Relaxed point defects in LaNi5Ge3 (Cmcm)

Each is one defect in a periodic cell, named by the atoms that it adds and removes. Nearby atoms may have rearranged, and its site needn't be the most stable one. Unless it was free, the lattice is the bulk crystal's, which may come from another functional.

One interstitial He atom (Ge30HeLa10Ni50), relaxed in r2SCAN with the lattice free:
91
Lattice="9.4492 -6.0074 0.0001 18.8983 0 0 0 -0.0003 11.8248" pbc="T T T"
Ni 9.449 -5.994 0.006
Ni 13.229 -5.994 0.006
Ge 7.537 -4.552 0.444
Ge 11.339 -4.568 0.427
Ge 15.141 -4.552 0.444
Ge 18.903 -4.561 0.463
Ge 22.673 -4.561 0.463
Ni 3.786 -2.308 0.776
Ni 7.553 -2.301 0.783
Ni 11.339 -2.317 0.773
Ni 15.125 -2.301 0.783
Ni 18.892 -2.308 0.776
Ni 1.89 -0.665 1.675
Ni 5.67 -0.563 1.703
Ni 9.45 -0.584 1.708
Ni 13.228 -0.584 1.708
Ni 17.008 -0.563 1.703
He 11.339 -4.468 2.952
La 17.042 -3.991 2.952
La 20.788 -4.014 2.952
La 24.534 -3.991 2.952
La 9.27 -3.945 2.952
La 13.408 -3.945 2.952
Ge 3.778 -1.276 2.952
Ge 7.544 -1.268 2.952
Ge 11.339 -1.333 2.952
Ge 15.134 -1.268 2.952
Ge 18.9 -1.276 2.952
Ni 1.89 -0.665 4.229
Ni 5.67 -0.563 4.201
Ni 9.45 -0.584 4.196
Ni 13.228 -0.584 4.196
Ni 17.008 -0.563 4.201
Ni 3.786 -2.308 5.127
Ni 7.553 -2.301 5.121
Ni 11.339 -2.317 5.13
Ni 15.125 -2.301 5.121
Ni 18.892 -2.308 5.127
Ge 18.903 -4.561 5.442
Ge 22.674 -4.561 5.442
Ge 7.537 -4.552 5.46
Ge 11.339 -4.568 5.476
Ge 15.141 -4.552 5.46
Ni 9.449 -5.994 5.899
Ni 13.229 -5.994 5.899
Ni 17.015 -5.998 5.914
Ni 20.788 -5.999 5.906
Ni 24.561 -5.998 5.914
Ge 5.668 -1.422 6.376
Ge 9.451 -1.432 6.374
Ge 13.227 -1.432 6.374
Ge 17.01 -1.422 6.376
Ge 20.788 -1.432 6.401
Ni 9.438 -3.681 6.697
Ni 13.24 -3.681 6.697
Ni 17.025 -3.675 6.697
Ni 20.788 -3.684 6.697
Ni 24.551 -3.675 6.697
Ni 11.339 -5.412 7.632
Ni 15.122 -5.405 7.624
Ni 18.902 -5.409 7.621
Ni 22.674 -5.409 7.621
Ni 26.454 -5.405 7.624
Ge 9.446 -4.678 8.864
Ge 13.232 -4.678 8.864
Ge 17.014 -4.678 8.865
Ge 20.788 -4.684 8.864
Ge 24.562 -4.678 8.865
La 3.785 -1.966 8.864
La 7.558 -1.966 8.864
La 11.339 -1.969 8.864
La 15.12 -1.966 8.864
La 18.893 -1.966 8.864
Ni 11.339 -5.413 10.097
Ni 15.122 -5.405 10.104
Ni 18.902 -5.409 10.108
Ni 22.674 -5.409 10.108
Ni 26.454 -5.405 10.104
Ni 9.438 -3.682 11.032
Ni 13.24 -3.682 11.032
Ni 17.026 -3.675 11.032
Ni 20.788 -3.684 11.032
Ni 24.551 -3.675 11.032
Ge 20.788 -1.433 11.327
Ge 5.668 -1.422 11.353
Ge 9.451 -1.432 11.355
Ge 13.227 -1.432 11.355
Ge 17.01 -1.422 11.353
Ni 17.015 -5.998 11.814
Ni 20.788 -5.999 11.823
Ni 24.561 -5.998 11.814

One interstitial O atom (Ge30La10Ni50O), relaxed in r2SCAN with the lattice free:
91
Lattice="9.4172 -6.0317 -0.0116 18.8345 0 0 0 0.0222 11.8461" pbc="T T T"
Ni 20.708 -6.025 0.007
Ni 24.51 -6.025 0.007
Ge 11.303 -4.59 0.438
Ge 15.081 -4.59 0.438
Ge 22.609 -4.573 0.447
Ge 7.56 -4.586 0.451
Ge 18.824 -4.586 0.451
Ni 3.775 -2.328 0.775
Ni 7.534 -2.33 0.784
Ni 11.285 -2.325 0.808
Ni 15.099 -2.325 0.808
Ni 18.85 -2.33 0.784
Ni 1.891 -0.591 1.701
Ni 5.659 -0.591 1.701
Ni 9.415 -0.582 1.717
Ni 16.969 -0.582 1.717
Ni 13.192 -0.5 1.791
La 13.192 -4.051 2.895
La 9.423 -4.047 2.93
La 16.961 -4.047 2.93
La 20.725 -4.047 2.946
La 24.493 -4.047 2.946
Ge 3.775 -1.33 2.944
Ge 7.538 -1.325 2.958
Ge 11.301 -1.318 2.974
Ge 15.083 -1.318 2.974
Ge 18.846 -1.325 2.958
Ni 1.9 -0.606 4.197
Ni 5.649 -0.606 4.197
Ni 9.42 -0.587 4.206
Ni 13.192 -0.585 4.229
Ni 16.964 -0.587 4.206
Ni 3.775 -2.334 5.117
Ni 7.54 -2.33 5.127
Ni 11.312 -2.325 5.147
Ni 15.072 -2.325 5.147
Ni 18.844 -2.33 5.127
Ge 7.55 -4.585 5.435
Ge 11.286 -4.596 5.388
Ge 15.098 -4.596 5.388
Ge 18.834 -4.585 5.435
Ge 22.609 -4.582 5.45
Ni 3.775 -0.026 5.933
Ni 7.541 0 5.911
Ni 11.302 0.011 5.916
Ni 15.082 0.011 5.916
Ni 18.843 0 5.911
Ge 5.658 -1.453 6.381
Ge 20.726 -1.453 6.381
Ge 9.414 -1.438 6.375
Ge 13.192 -1.428 6.384
Ge 16.97 -1.438 6.375
Ni 13.192 -3.715 6.471
Ni 9.427 -3.698 6.681
Ni 16.957 -3.698 6.681
Ni 20.719 -3.705 6.697
Ni 24.5 -3.705 6.697
Ni 11.252 -5.422 7.578
Ni 15.132 -5.422 7.578
Ni 18.836 -5.422 7.62
Ni 22.609 -5.426 7.628
Ni 26.382 -5.422 7.62
Ge 13.192 -4.91 8.707
Ge 9.425 -4.691 8.877
Ge 16.959 -4.691 8.877
Ge 20.719 -4.693 8.876
Ge 24.499 -4.693 8.876
La 3.775 -2.069 8.882
La 7.541 -1.975 8.876
La 18.842 -1.975 8.876
La 11.266 -1.921 8.88
La 15.118 -1.921 8.88
O 13.192 -3.063 9.289
Ni 11.323 -5.47 10.093
Ni 15.061 -5.47 10.093
Ni 18.84 -5.425 10.122
Ni 22.609 -5.442 10.129
Ni 26.378 -5.425 10.122
Ni 9.44 -3.681 11.038
Ni 16.944 -3.681 11.038
Ni 20.717 -3.691 11.048
Ni 24.501 -3.691 11.048
Ni 13.192 -3.655 11.16
Ge 5.654 -1.441 11.374
Ge 9.41 -1.426 11.392
Ge 16.973 -1.426 11.392
Ge 20.73 -1.441 11.374
Ge 13.192 -1.364 11.525
Ni 0.021 0.015 11.824
Ni 3.775 0.005 11.824
Ni 7.528 0.015 11.824

One interstitial C atom (CGe30La10Ni50), relaxed in r2SCAN with the lattice free:
91
Lattice="9.4482 -6.017 0.01 18.8963 0 0 0 -0.0197 11.8226" pbc="T T T"
Ni 9.44 -5.996 0.015
Ni 13.237 -5.996 0.015
Ni 16.982 -5.984 0.022
Ni 24.592 -5.984 0.022
Ni 11.339 -0.01 0.004
Ge 18.901 -4.569 0.467
Ge 22.672 -4.569 0.467
Ge 7.575 -4.541 0.467
Ge 15.102 -4.541 0.467
Ge 11.339 -4.724 0.736
Ni 11.339 -2.384 0.672
Ni 3.778 -2.313 0.767
Ni 7.542 -2.295 0.797
Ni 15.136 -2.295 0.797
Ni 18.899 -2.313 0.767
Ni 1.89 -0.77 1.737
Ni 5.662 -0.566 1.714
Ni 9.425 -0.579 1.71
Ni 13.252 -0.579 1.71
Ni 17.015 -0.566 1.714
Ge 11.339 -1.33 2.899
La 9.42 -4.02 3.022
La 13.257 -4.02 3.022
La 17.007 -4.042 2.953
La 20.787 -4.038 2.953
La 24.567 -4.042 2.953
Ge 3.793 -1.34 2.972
Ge 7.548 -1.316 2.966
Ge 15.129 -1.316 2.966
Ge 18.884 -1.34 2.972
Ni 1.89 -0.603 4.216
Ni 5.661 -0.597 4.206
Ni 9.464 -0.604 4.182
Ni 13.213 -0.604 4.182
Ni 17.016 -0.597 4.206
Ni 3.781 -2.336 5.137
Ni 7.557 -2.34 5.125
Ni 11.339 -2.335 5.09
Ni 15.12 -2.34 5.125
Ni 18.896 -2.336 5.137
Ge 18.898 -4.592 5.437
Ge 22.676 -4.592 5.437
Ge 7.546 -4.591 5.459
Ge 11.339 -4.59 5.469
Ge 15.131 -4.591 5.459
Ni 3.783 -0.016 5.939
Ni 7.57 -0.018 5.885
Ni 11.339 -0.015 5.891
Ni 15.107 -0.018 5.885
Ni 18.894 -0.016 5.939
Ge 5.673 -1.467 6.371
Ge 9.456 -1.451 6.359
Ge 13.222 -1.451 6.359
Ge 17.004 -1.467 6.371
Ge 20.787 -1.455 6.384
Ni 9.436 -3.701 6.685
Ni 13.241 -3.701 6.685
Ni 17.018 -3.72 6.703
Ni 20.787 -3.71 6.681
Ni 24.556 -3.72 6.703
Ni 11.339 -5.455 7.649
Ni 15.173 -5.466 7.621
Ni 26.4 -5.466 7.621
Ni 18.897 -5.432 7.616
Ni 22.677 -5.432 7.616
Ge 9.402 -4.75 8.803
Ge 13.275 -4.75 8.803
La 7.556 -1.99 8.847
La 15.121 -1.99 8.847
Ge 17.019 -4.706 8.883
Ge 20.787 -4.702 8.853
Ge 24.555 -4.706 8.883
La 3.786 -2.016 8.864
La 11.339 -1.981 8.866
La 18.891 -2.016 8.864
Ni 15.123 -5.429 10.117
Ni 18.905 -5.423 10.108
Ni 22.669 -5.423 10.108
Ni 26.45 -5.429 10.117
Ni 11.339 -5.344 10.151
C 11.339 -3.544 10.877
Ni 9.476 -3.687 10.963
Ni 13.201 -3.687 10.963
Ni 17.018 -3.697 11.049
Ni 20.787 -3.715 11.035
Ni 24.556 -3.697 11.049
Ge 20.787 -1.443 11.32
Ge 5.665 -1.442 11.353
Ge 9.392 -1.407 11.353
Ge 13.285 -1.407 11.353
Ge 17.012 -1.442 11.353

One interstitial B atom (BGe30La10Ni50), relaxed in r2SCAN with the lattice free:
91
Lattice="9.4295 -6.017 -0.0206 18.8591 0 0 0 0.0403 11.8468" pbc="T T T"
Ni 11.308 -0.014 0.017
Ni 15.084 -0.014 0.017
Ge 7.54 -4.585 0.443
Ge 11.295 -4.593 0.413
Ge 15.098 -4.593 0.413
Ge 18.853 -4.585 0.443
Ge 22.626 -4.589 0.457
Ni 3.767 -2.334 0.763
Ni 7.531 -2.332 0.784
Ni 11.303 -2.346 0.773
Ni 15.09 -2.346 0.773
Ni 18.861 -2.332 0.784
Ni 1.885 -0.612 1.695
Ni 5.648 -0.612 1.695
Ni 9.388 -0.587 1.706
Ni 13.196 -0.587 1.728
Ni 17.005 -0.587 1.706
La 13.196 -4.144 2.829
La 9.419 -4.048 2.924
La 16.974 -4.048 2.924
La 20.734 -4.035 2.941
La 24.518 -4.035 2.941
Ge 3.767 -1.363 2.943
Ge 11.284 -1.309 2.904
Ge 15.109 -1.309 2.904
Ge 7.527 -1.33 2.958
Ge 18.866 -1.33 2.958
Ni 13.196 -0.686 4.243
Ni 1.891 -0.588 4.192
Ni 5.643 -0.588 4.192
Ni 9.414 -0.588 4.2
Ni 16.979 -0.588 4.2
B 13.196 -2.537 4.989
Ni 3.767 -2.314 5.128
Ni 7.532 -2.317 5.132
Ni 11.299 -2.333 5.053
Ni 15.094 -2.333 5.053
Ni 18.861 -2.317 5.132
Ge 7.538 -4.574 5.432
Ge 11.302 -4.594 5.422
Ge 15.091 -4.594 5.422
Ge 18.855 -4.574 5.432
Ge 22.626 -4.584 5.409
Ni 3.767 0.019 5.934
Ni 7.546 -0.001 5.928
Ni 11.298 0 5.925
Ni 15.095 0 5.925
Ni 18.846 -0.001 5.928
Ge 5.65 -1.431 6.378
Ge 9.425 -1.438 6.388
Ge 16.968 -1.438 6.388
Ge 20.743 -1.431 6.378
Ni 9.427 -3.692 6.682
Ni 16.966 -3.692 6.682
Ni 20.741 -3.688 6.683
Ni 24.511 -3.688 6.683
Ni 13.196 -3.63 6.671
Ge 13.196 -1.266 6.658
Ni 11.304 -5.412 7.612
Ni 15.089 -5.412 7.612
Ni 18.858 -5.42 7.617
Ni 26.393 -5.42 7.617
Ni 22.626 -5.236 7.653
Ge 9.416 -4.676 8.857
Ge 13.196 -4.682 8.86
Ge 16.977 -4.676 8.857
Ge 20.724 -4.658 8.888
Ge 24.528 -4.658 8.888
La 3.767 -1.961 8.869
La 7.535 -1.953 8.872
La 11.281 -1.979 8.938
La 15.112 -1.979 8.938
La 18.857 -1.953 8.872
Ni 11.307 -5.411 10.092
Ni 15.085 -5.411 10.092
Ni 18.854 -5.409 10.115
Ni 22.626 -5.393 10.132
Ni 26.398 -5.409 10.115
Ni 9.41 -3.667 11.027
Ni 13.196 -3.665 11.027
Ni 16.982 -3.667 11.027
Ni 20.739 -3.669 11.055
Ni 24.513 -3.669 11.055
Ge 5.653 -1.416 11.363
Ge 9.416 -1.417 11.385
Ge 13.196 -1.412 11.391
Ge 16.977 -1.417 11.385
Ge 20.74 -1.416 11.363
Ni 3.767 0.031 11.823
Ni 7.536 0.024 11.827
Ni 18.857 0.024 11.827

One interstitial F atom (FGe30La10Ni50), relaxed in r2SCAN with the lattice free:
91
Lattice="9.4312 -6.0415 -0.0192 18.8625 0 0 0 0.0369 11.8398" pbc="T T T"
Ni 20.718 -6.024 0.013
Ni 24.532 -6.024 0.013
Ge 11.27 -4.607 0.448
Ge 15.118 -4.607 0.448
Ge 22.625 -4.574 0.441
Ge 7.559 -4.591 0.451
Ge 18.828 -4.591 0.451
Ni 3.762 -2.335 0.773
Ni 7.526 -2.332 0.78
Ni 11.278 -2.327 0.805
Ni 15.11 -2.327 0.805
Ni 18.862 -2.332 0.78
Ni 1.869 -0.601 1.701
Ni 5.656 -0.601 1.701
Ni 9.412 -0.585 1.717
Ni 16.975 -0.585 1.717
Ni 13.194 -0.467 1.818
La 9.417 -4.057 2.94
La 13.194 -4.062 2.891
La 16.97 -4.057 2.94
La 20.738 -4.05 2.941
La 24.512 -4.05 2.941
Ge 3.762 -1.337 2.936
Ge 7.532 -1.33 2.96
Ge 11.301 -1.32 2.978
Ge 15.087 -1.32 2.978
Ge 18.856 -1.33 2.96
Ni 1.894 -0.604 4.194
Ni 5.631 -0.604 4.194
Ni 9.419 -0.587 4.202
Ni 13.194 -0.611 4.249
Ni 16.969 -0.587 4.202
Ni 3.762 -2.347 5.11
Ni 7.529 -2.346 5.116
Ni 11.312 -2.336 5.149
Ni 15.075 -2.336 5.149
Ni 18.858 -2.346 5.116
Ge 7.541 -4.602 5.433
Ge 11.3 -4.609 5.388
Ge 15.087 -4.609 5.388
Ge 18.847 -4.602 5.433
Ge 22.625 -4.602 5.443
Ni 7.535 -0.006 5.889
Ni 11.299 -0.001 5.929
Ni 15.088 -0.001 5.929
Ni 18.852 -0.006 5.889
Ni 3.762 -0.044 5.98
Ge 5.652 -1.47 6.367
Ge 9.397 -1.455 6.358
Ge 13.194 -1.451 6.407
Ge 16.99 -1.455 6.358
Ge 20.735 -1.47 6.367
Ni 13.194 -3.736 6.522
Ni 9.43 -3.717 6.677
Ni 16.957 -3.717 6.677
Ni 20.728 -3.721 6.686
Ni 24.521 -3.721 6.686
Ni 11.211 -5.461 7.569
Ni 15.177 -5.461 7.569
Ni 18.83 -5.449 7.615
Ni 22.625 -5.437 7.625
Ni 26.419 -5.449 7.615
Ge 13.194 -5.092 8.602
La 11.197 -1.837 8.846
La 15.191 -1.837 8.846
Ge 9.426 -4.685 8.887
Ge 16.962 -4.685 8.887
Ge 20.719 -4.693 8.866
Ge 24.531 -4.693 8.866
La 3.762 -2.171 8.875
La 7.521 -1.973 8.872
La 18.866 -1.973 8.872
F 13.194 -2.857 9.351
Ni 11.376 -5.442 10.081
Ni 15.012 -5.442 10.081
Ni 18.849 -5.425 10.114
Ni 22.625 -5.425 10.122
Ni 26.401 -5.425 10.114
Ni 9.433 -3.665 11.028
Ni 16.954 -3.665 11.028
Ni 20.723 -3.68 11.037
Ni 24.527 -3.68 11.037
Ni 13.194 -3.635 11.401
Ge 5.639 -1.425 11.363
Ge 9.404 -1.412 11.39
Ge 16.984 -1.412 11.39
Ge 20.749 -1.425 11.363
Ge 13.194 -1.326 11.554
Ni 3.762 0.009 11.829
Ni 7.518 0.028 11.797
Ni 18.869 0.028 11.797

One interstitial N atom (Ge30La10NNi50), relaxed in r2SCAN with the lattice free:
91
Lattice="9.4212 -6.0389 0 18.8425 0 0 0 0 11.8139" pbc="T T T"
Ni 11.306 -0.015 0.032
Ge 7.519 -4.602 0.431
Ge 11.306 -4.625 0.386
Ge 15.093 -4.602 0.431
Ge 18.844 -4.574 0.432
Ge 22.611 -4.574 0.432
Ni 3.783 -2.328 0.765
Ni 7.548 -2.338 0.764
Ni 15.065 -2.338 0.764
Ni 18.83 -2.328 0.765
Ni 11.306 -2.361 0.892
Ni 1.885 -0.598 1.688
Ni 5.661 -0.608 1.681
Ni 16.952 -0.608 1.681
Ni 9.366 -0.525 1.688
Ni 13.247 -0.525 1.688
La 9.377 -4.094 2.938
La 13.235 -4.094 2.938
La 16.959 -4.062 2.938
La 24.496 -4.062 2.938
La 20.727 -3.905 2.938
N 11.306 -2.886 2.938
Ge 3.783 -1.323 2.938
Ge 7.527 -1.333 2.938
Ge 15.086 -1.333 2.938
Ge 18.83 -1.323 2.938
Ge 11.306 -0.977 2.938
Ni 1.885 -0.598 4.189
Ni 5.661 -0.608 4.196
Ni 16.952 -0.608 4.196
Ni 9.366 -0.525 4.189
Ni 13.247 -0.525 4.189
Ni 11.306 -2.361 4.985
Ni 3.783 -2.328 5.112
Ni 7.548 -2.338 5.113
Ni 15.065 -2.338 5.113
Ni 18.83 -2.328 5.112
Ge 7.519 -4.602 5.446
Ge 15.093 -4.602 5.446
Ge 18.844 -4.574 5.445
Ge 22.611 -4.574 5.445
Ge 11.306 -4.625 5.491
Ni 11.306 -0.015 5.845
Ni 3.781 -0.015 5.899
Ni 7.548 -0.009 5.911
Ni 15.064 -0.009 5.911
Ni 18.831 -0.015 5.899
Ge 9.448 -1.475 6.333
Ge 13.164 -1.475 6.333
Ge 5.671 -1.459 6.371
Ge 16.941 -1.459 6.371
Ge 20.727 -1.471 6.353
Ni 9.415 -3.727 6.674
Ni 13.197 -3.727 6.674
Ni 16.964 -3.716 6.689
Ni 20.727 -3.727 6.678
Ni 24.491 -3.716 6.689
Ni 11.306 -5.501 7.622
Ni 15.085 -5.468 7.608
Ni 18.858 -5.485 7.599
Ni 22.597 -5.485 7.599
Ni 26.37 -5.468 7.608
Ge 9.419 -4.732 8.845
Ge 13.193 -4.732 8.845
Ge 16.973 -4.74 8.845
Ge 20.727 -4.73 8.845
Ge 24.482 -4.74 8.845
La 3.77 -1.999 8.845
La 7.56 -2.008 8.845
La 11.306 -2.003 8.845
La 15.053 -2.008 8.845
La 18.842 -1.999 8.845
Ni 11.306 -5.501 10.069
Ni 15.085 -5.468 10.082
Ni 18.858 -5.485 10.092
Ni 22.597 -5.485 10.092
Ni 26.37 -5.468 10.082
Ni 9.415 -3.727 11.016
Ni 13.197 -3.727 11.016
Ni 16.964 -3.716 11.002
Ni 20.727 -3.727 11.013
Ni 24.491 -3.716 11.002
Ge 5.671 -1.459 11.32
Ge 16.941 -1.459 11.32
Ge 20.727 -1.471 11.338
Ge 9.448 -1.475 11.358
Ge 13.164 -1.475 11.358
Ni 3.781 -0.015 11.791
Ni 7.548 -0.009 11.78
Ni 15.064 -0.009 11.78
Ni 18.831 -0.015 11.791

One interstitial S atom (Ge30La10Ni50S), relaxed in r2SCAN with the lattice free:
91
Lattice="9.4458 -6.0715 0.0122 18.8916 0 0 0 -0.0239 11.8125" pbc="T T T"
Ni 7.558 -0.013 0.006
Ni 18.872 -0.013 0.006
Ge 7.537 -4.632 0.471
Ge 11.321 -4.622 0.48
Ge 15.108 -4.622 0.48
Ge 18.892 -4.632 0.471
Ge 22.66 -4.62 0.46
Ni 7.544 -2.358 0.793
Ni 11.326 -2.356 0.784
Ni 15.104 -2.356 0.784
Ni 18.885 -2.358 0.793
Ni 3.769 -2.345 0.768
Ni 1.878 -0.587 1.708
Ni 5.659 -0.587 1.708
Ni 9.431 -0.587 1.715
Ni 13.215 -0.571 1.717
Ni 16.998 -0.587 1.715
La 9.434 -4.088 2.948
La 16.995 -4.088 2.948
La 20.767 -4.06 2.932
La 24.554 -4.06 2.932
Ge 3.769 -1.323 2.937
Ge 11.322 -1.334 2.935
Ge 15.107 -1.334 2.935
La 13.215 -4.081 2.972
Ge 7.546 -1.339 2.958
Ge 18.883 -1.339 2.958
Ni 1.875 -0.588 4.187
Ni 5.663 -0.588 4.187
Ni 9.428 -0.615 4.201
Ni 17.001 -0.615 4.201
Ni 13.215 -0.509 4.152
Ni 7.566 -2.355 5.135
Ni 11.206 -2.38 5.074
Ni 15.223 -2.38 5.074
Ni 18.863 -2.355 5.135
Ni 3.769 -2.333 5.093
Ge 7.536 -4.645 5.418
Ge 18.893 -4.645 5.418
Ge 22.66 -4.58 5.363
Ge 11.303 -4.638 5.457
Ge 15.126 -4.638 5.457
Ni 17.015 -6.077 5.918
Ni 28.305 -6.077 5.918
Ni 3.769 -0.046 5.896
Ni 11.409 -0.02 5.969
Ni 15.02 -0.02 5.969
Ge 13.215 -1.752 6.051
Ge 9.457 -1.46 6.39
Ge 16.972 -1.46 6.39
Ge 5.676 -1.438 6.355
Ge 20.753 -1.438 6.355
Ni 5.746 -3.68 6.619
Ni 20.683 -3.68 6.619
Ni 13.215 -3.877 6.729
Ni 9.4 -3.743 6.702
Ni 17.029 -3.743 6.702
Ni 11.302 -5.499 7.638
Ni 15.127 -5.499 7.638
Ni 18.915 -5.492 7.603
Ni 26.406 -5.492 7.603
Ni 22.66 -4.725 7.642
S 13.215 -0.631 8.244
Ge 9.375 -4.805 8.871
Ge 13.215 -4.801 8.913
Ge 17.055 -4.805 8.871
Ge 20.66 -4.57 8.879
Ge 24.661 -4.57 8.879
La 11.217 -2.296 8.913
La 15.212 -2.296 8.913
La 7.572 -1.951 8.863
La 18.857 -1.951 8.863
La 3.769 -1.932 8.88
Ni 18.911 -5.553 10.116
Ni 26.409 -5.553 10.117
Ni 11.292 -5.515 10.121
Ni 15.137 -5.515 10.121
Ni 22.66 -5.458 10.052
Ni 9.417 -3.774 11.061
Ni 13.215 -3.753 11.071
Ni 17.012 -3.774 11.061
Ni 20.767 -3.745 11.071
Ni 24.554 -3.745 11.071
Ge 5.667 -1.481 11.358
Ge 9.433 -1.503 11.375
Ge 13.215 -1.484 11.379
Ge 16.996 -1.503 11.375
Ge 20.762 -1.481 11.358
Ni 3.769 -0.026 11.795
Ni 11.336 -0.04 11.805
Ni 15.093 -0.04 11.805

One interstitial P atom (Ge30La10Ni50P), relaxed in r2SCAN with the lattice free:
91
Lattice="9.5106 -6.0059 -0.0299 19.0212 0 0 0 0.0587 11.8369" pbc="T T T"
Ge 15.235 -4.545 0.403
Ge 19.027 -4.478 0.359
Ge 22.818 -4.545 0.403
Ge 7.515 -4.565 0.471
Ge 11.517 -4.565 0.471
Ni 19.027 -2.121 0.529
Ni 7.579 -2.296 0.78
Ni 11.453 -2.296 0.78
Ni 3.976 -2.315 0.879
Ni 15.056 -2.315 0.879
Ni 9.516 -5.655 1.161
Ni 2.097 -0.723 1.705
Ni 16.935 -0.723 1.705
Ni 5.713 -0.54 1.695
Ni 9.516 -0.513 1.675
Ni 13.319 -0.54 1.695
La 13.327 -4.03 2.949
La 24.726 -4.03 2.949
La 17.122 -3.94 2.881
La 20.932 -3.94 2.881
Ge 19.027 -1.28 2.886
Ge 7.605 -1.225 2.913
Ge 11.427 -1.225 2.913
La 9.516 -3.731 3.038
Ge 3.889 -1.303 3.041
Ge 15.143 -1.303 3.041
Ni 1.898 -0.562 4.176
Ni 17.134 -0.562 4.176
Ni 5.763 -0.528 4.198
Ni 9.516 -0.516 4.162
Ni 13.269 -0.528 4.198
Ni 7.614 -2.26 5.099
Ni 11.418 -2.26 5.099
Ni 19.027 -2.249 5.061
Ni 3.819 -2.278 5.168
Ni 15.213 -2.278 5.168
Ge 7.602 -4.529 5.399
Ge 11.43 -4.529 5.399
Ge 15.231 -4.525 5.409
Ge 19.027 -4.5 5.391
Ge 22.822 -4.525 5.409
Ni 9.516 -5.954 5.848
Ni 13.33 -5.963 5.855
Ni 17.137 -5.955 5.865
Ni 20.916 -5.955 5.865
Ni 24.723 -5.963 5.855
Ge 9.516 -1.381 6.339
Ge 5.735 -1.396 6.363
Ge 13.297 -1.396 6.363
Ge 17.135 -1.387 6.357
Ge 20.918 -1.387 6.357
Ni 9.516 -3.626 6.587
Ni 17.128 -3.644 6.641
Ni 20.926 -3.644 6.641
Ni 13.318 -3.655 6.661
Ni 24.735 -3.655 6.661
Ni 11.434 -5.37 7.572
Ni 15.225 -5.382 7.574
Ni 19.027 -5.38 7.563
Ni 22.829 -5.382 7.574
Ni 26.619 -5.37 7.572
Ge 9.516 -4.581 8.722
Ge 13.34 -4.655 8.823
Ge 17.13 -4.695 8.794
Ge 20.923 -4.695 8.794
Ge 24.714 -4.655 8.823
La 19.027 -2.05 8.81
La 3.837 -1.95 8.79
La 15.195 -1.95 8.79
La 7.627 -1.978 8.862
La 11.405 -1.978 8.862
Ni 19.027 -5.462 10.059
Ni 11.446 -5.408 10.057
Ni 26.607 -5.408 10.057
Ni 15.244 -5.346 10.063
Ni 22.809 -5.346 10.063
Ni 17.144 -3.677 10.924
Ni 20.909 -3.677 10.924
Ni 13.334 -3.621 10.987
Ni 24.719 -3.62 10.987
P 19.027 -0.097 10.953
Ni 9.516 -3.824 11.097
Ge 5.738 -1.361 11.33
Ge 13.294 -1.361 11.33
Ge 9.516 -1.469 11.392
Ge 16.891 -1.493 11.357
Ge 21.162 -1.493 11.357
Ni 17.15 -5.939 11.782
Ni 20.903 -5.939 11.782
Ni 3.849 0.058 11.787
Ni 15.183 0.058 11.787
